Relaxed structures: P63/mmc CuScO2(10-10) on I4/mmm Bi2O2Se(112)

2 cells of CuScO2(10-10) on 2 of Bi2O2Se(112), with [1-210] along [11-1]; the film is strained by +4.3% and −3.4% in the plane and +0.5% along its normal. The learned potential PET-MAD placed the film on the substrate, for up to three pairs of terminations. DFT then relaxed up to 6 Å on each side of the interface, with the rest of the substrate held and the rest of the film rigid, and the same atoms of each slab alone.

The interface (36 Bi, 28 Cu, 92 O, 28 Sc and 18 Se atoms), relaxed in r2SCAN+rVV10:
202
Lattice="0 6.7008 0 -10.987 0 0 0 0 56" pbc="T T F"
Bi -8.242 0.804 7.503
Bi -2.749 0.804 7.503
O -9.552 5.794 7.841
O -6.933 5.794 7.84
O -4.059 5.794 7.841
O -1.439 5.794 7.84
Se -5.501 2.231 7.864
Se -0.007 2.231 7.864
Bi -8.243 4.15 8.475
Bi -2.75 4.15 8.475
Bi -5.495 6.309 9.427
Bi -0.002 6.309 9.427
Se -8.241 1.183 10.228
Se -2.748 1.183 10.228
O -9.591 4.517 10.246
O -6.894 4.517 10.243
O -4.098 4.517 10.246
O -1.4 4.517 10.243
Bi -5.492 2.854 10.93
Bi 0.001 2.854 10.93
Bi -8.24 5.119 12.025
Bi -2.747 5.119 12.025
Se -5.494 0.055 12.761
Se 0 0.055 12.761
O -9.614 3.405 12.761
O -6.867 3.405 12.761
O -4.12 3.405 12.761
O -1.373 3.405 12.761
Bi -8.24 1.692 13.496
Bi -2.747 1.692 13.496
Bi -5.494 3.993 14.53
Bi 0 3.993 14.53
O -9.614 2.279 15.266
O -6.867 2.279 15.266
O -4.12 2.279 15.266
O -1.373 2.279 15.266
Se -8.24 5.63 15.266
Se -2.747 5.63 15.266
Bi -5.494 0.566 16.002
Bi 0 0.566 16.002
Bi -8.24 2.867 17.036
Bi -2.747 2.867 17.036
O -9.614 1.153 17.771
O -6.867 1.153 17.771
O -4.12 1.153 17.771
O -1.373 1.153 17.771
Se -5.494 4.504 17.771
Se 0 4.504 17.771
Bi -8.24 6.141 18.507
Bi -2.747 6.141 18.507
Bi -5.494 1.741 19.541
Bi 0 1.741 19.541
O -9.614 0.027 20.277
O -6.867 0.027 20.277
O -4.12 0.027 20.277
O -1.373 0.027 20.277
Se -8.24 3.378 20.277
Se -2.747 3.378 20.277
Bi -5.494 5.015 21.012
Bi 0 5.015 21.012
Bi -8.24 0.615 22.046
Bi -2.747 0.615 22.046
Se -5.494 2.252 22.782
Se 0 2.252 22.782
O -9.614 5.602 22.782
O -6.867 5.602 22.782
O -4.12 5.602 22.782
O -1.373 5.602 22.782
Bi -2.731 3.922 23.524
Bi -8.259 3.918 23.573
Bi -5.524 6.213 24.504
Bi -10.961 6.198 24.598
Se -8.197 1.087 25.103
Se -2.848 1.084 25.21
O -9.61 4.517 25.291
O -1.404 4.505 25.304
O -6.87 4.503 25.418
O -4.129 4.486 25.388
Bi -10.954 2.766 25.991
Bi -5.5 2.894 26.206
Bi -2.679 4.858 27.133
Bi -8.3 4.882 27.283
Se -0.053 0.032 27.629
O -1.425 3.167 27.619
O -9.619 3.225 27.654
O -4.024 3.243 27.858
O -6.979 3.257 27.916
Bi -8.258 1.468 27.975
Bi -2.683 1.476 27.993
Se -5.819 0.063 28.928
O -8.889 5.135 30.003
Cu -10.758 5.197 29.995
Cu -10.795 1.697 30.142
O -1.647 1.756 30.136
O -1.629 5.14 30.112
O -8.947 1.717 30.152
Sc -7.887 0.015 30.957
Sc -8.171 3.468 30.999
Sc -2.36 3.485 31.041
Sc -2.441 0.043 31.085
O -7.057 1.819 31.903
O -3.481 1.775 31.916
O -7.058 5.025 31.921
O -3.485 5.092 31.926
Cu -5.269 1.817 32.016
Cu -5.271 5.035 32.025
Cu -10.736 0.073 32.74
O -8.933 0.061 32.779
Cu -10.781 3.427 32.82
O -8.999 3.435 32.839
O -1.554 0.071 32.88
O -1.578 3.442 32.889
Sc -8.008 1.743 33.736
Sc -2.588 1.759 33.776
Sc -8.018 5.104 33.768
Sc -2.583 5.102 33.801
Cu -5.297 3.423 34.636
O -7.081 0.075 34.68
Cu -5.292 0.078 34.664
O -3.501 0.08 34.691
O -7.087 3.423 34.68
O -3.505 3.428 34.699
O -8.985 1.749 35.626
Cu -10.778 1.76 35.619
O -1.585 1.751 35.627
Cu -10.778 5.11 35.619
O -8.985 5.099 35.626
O -1.585 5.102 35.627
Sc -8.03 0.078 36.55
Sc -8.03 3.428 36.55
Sc -2.536 0.074 36.55
Sc -2.536 3.425 36.55
O -3.49 1.747 37.474
O -7.078 1.754 37.473
Cu -5.284 1.76 37.479
O -7.078 5.104 37.473
Cu -5.284 5.111 37.479
O -3.49 5.097 37.474
Cu -10.778 0.084 38.414
O -8.985 0.073 38.422
O -1.585 0.076 38.422
Cu -10.778 3.435 38.414
O -8.985 3.424 38.422
O -1.585 3.427 38.422
Sc -2.536 1.75 39.346
Sc -8.03 1.753 39.345
Sc -8.03 5.103 39.345
Sc -2.536 5.1 39.346
O -7.078 0.079 40.268
Cu -5.284 0.085 40.274
O -3.49 0.071 40.27
O -7.078 3.429 40.268
Cu -5.284 3.436 40.274
O -3.49 3.422 40.27
O -8.985 1.749 41.217
Cu -10.778 1.76 41.21
O -1.585 1.751 41.217
Cu -10.778 5.11 41.21
O -8.985 5.099 41.217
O -1.585 5.102 41.217
Sc -8.03 0.078 42.14
Sc -2.536 0.074 42.141
Sc -8.03 3.428 42.14
Sc -2.536 3.425 42.141
O -3.49 1.747 43.065
O -7.078 1.754 43.063
Cu -5.284 1.76 43.07
O -7.078 5.104 43.063
Cu -5.284 5.111 43.07
O -3.49 5.097 43.065
Cu -10.777 0.076 44.009
O -8.99 0.078 43.989
O -1.577 0.072 43.989
Cu -10.777 3.427 44.009
O -8.99 3.428 43.989
O -1.577 3.423 43.989
Sc -2.482 1.748 44.918
Sc -8.081 1.754 44.917
Sc -8.081 5.104 44.917
Sc -2.482 5.098 44.918
O -7.078 0.077 45.795
Cu -5.283 0.077 45.792
O -3.488 0.072 45.798
O -7.078 3.427 45.795
Cu -5.283 3.427 45.792
O -3.488 3.422 45.798
Cu -10.776 1.753 46.642
Cu -10.776 5.103 46.642
O -1.577 1.747 46.793
O -8.989 1.752 46.793
O -8.989 5.103 46.793
O -1.577 5.097 46.793
Sc -7.828 0.077 47.668
Sc -2.732 0.073 47.669
Sc -7.828 3.427 47.668
Sc -2.732 3.424 47.669
O -3.479 1.748 48.545
O -7.082 1.752 48.54
Cu -5.28 1.751 48.528
O -7.082 5.102 48.54
Cu -5.28 5.102 48.528
O -3.479 5.098 48.545

The strained slab of P63/mmc CuScO2(10-10) alone (28 Cu, 56 O and 28 Sc atoms), relaxed in r2SCAN+rVV10:
112
Lattice="0 6.7008 0 -10.987 0 0 0 0 32" pbc="T T F"
Cu -10.793 1.738 6.841
O -8.993 1.737 6.801
O -1.606 1.738 6.803
Cu -10.793 5.086 6.841
O -8.993 5.087 6.801
O -1.606 5.088 6.803
Sc -8.254 0.062 7.676
Sc -2.346 0.063 7.677
Sc -8.254 3.412 7.676
Sc -2.346 3.413 7.677
O -7.086 1.736 8.546
O -3.515 1.736 8.546
O -7.086 5.087 8.546
O -3.515 5.088 8.546
Cu -5.301 1.735 8.693
Cu -5.3 5.088 8.693
Cu -10.794 0.061 9.548
O -9.004 0.061 9.549
Cu -10.794 3.411 9.546
O -9.004 3.412 9.549
O -1.598 0.062 9.55
O -1.598 3.412 9.55
Sc -7.989 1.737 10.426
Sc -2.613 1.737 10.427
Sc -7.989 5.087 10.426
Sc -2.613 5.088 10.427
Cu -5.301 0.061 11.322
Cu -5.301 3.412 11.324
O -7.085 0.061 11.351
O -3.517 0.062 11.352
O -7.085 3.412 11.351
O -3.517 3.412 11.353
Cu -10.794 1.746 12.275
O -9.001 1.735 12.283
O -1.601 1.738 12.283
Cu -10.794 5.096 12.275
O -9.001 5.085 12.283
O -1.601 5.088 12.283
Sc -8.046 0.064 13.206
Sc -2.552 0.061 13.206
Sc -8.046 3.414 13.206
Sc -2.552 3.411 13.206
O -7.095 1.74 14.129
Cu -5.301 1.747 14.135
O -3.507 1.733 14.131
O -7.095 5.091 14.129
Cu -5.301 5.097 14.135
O -3.507 5.083 14.131
Cu -10.794 0.071 15.07
O -9.001 0.06 15.078
O -1.601 0.063 15.078
Cu -10.794 3.421 15.07
O -9.001 3.41 15.078
O -1.601 3.413 15.078
Sc -8.046 1.739 16.001
Sc -2.552 1.736 16.002
Sc -8.046 5.09 16.001
Sc -2.552 5.086 16.002
O -7.095 0.065 16.924
Cu -5.301 0.072 16.93
O -3.507 0.058 16.926
O -7.095 3.415 16.924
Cu -5.301 3.422 16.93
O -3.507 3.408 16.926
Cu -10.794 1.746 17.866
O -9.001 1.735 17.873
O -1.601 1.738 17.873
Cu -10.794 5.096 17.866
O -9.001 5.085 17.873
O -1.601 5.088 17.873
Sc -8.046 0.064 18.796
Sc -2.552 0.061 18.797
Sc -8.046 3.414 18.796
Sc -2.552 3.411 18.797
O -7.095 1.74 19.72
Cu -5.301 1.747 19.726
O -3.507 1.733 19.721
O -7.095 5.091 19.72
Cu -5.301 5.097 19.726
O -3.507 5.083 19.721
O -9.007 0.064 20.646
O -1.594 0.059 20.646
O -9.007 3.415 20.646
O -1.594 3.409 20.646
Cu -10.793 0.063 20.665
Cu -10.793 3.413 20.665
Sc -8.098 1.74 21.573
Sc -2.499 1.734 21.574
Sc -8.098 5.091 21.573
Sc -2.499 5.085 21.574
Cu -5.299 0.063 22.448
Cu -5.299 3.413 22.448
O -7.094 0.063 22.451
O -3.505 0.058 22.454
O -7.094 3.414 22.451
O -3.505 3.408 22.454
Cu -10.793 1.739 23.298
Cu -10.793 5.089 23.298
O -9.005 1.739 23.449
O -1.594 1.733 23.449
O -9.005 5.089 23.449
O -1.594 5.083 23.449
Sc -7.845 0.063 24.324
Sc -2.749 0.06 24.326
Sc -7.845 3.414 24.324
Sc -2.749 3.41 24.326
O -7.098 1.738 25.196
Cu -5.296 1.738 25.184
O -3.495 1.734 25.201
O -7.098 5.088 25.196
Cu -5.296 5.088 25.184
O -3.495 5.085 25.201
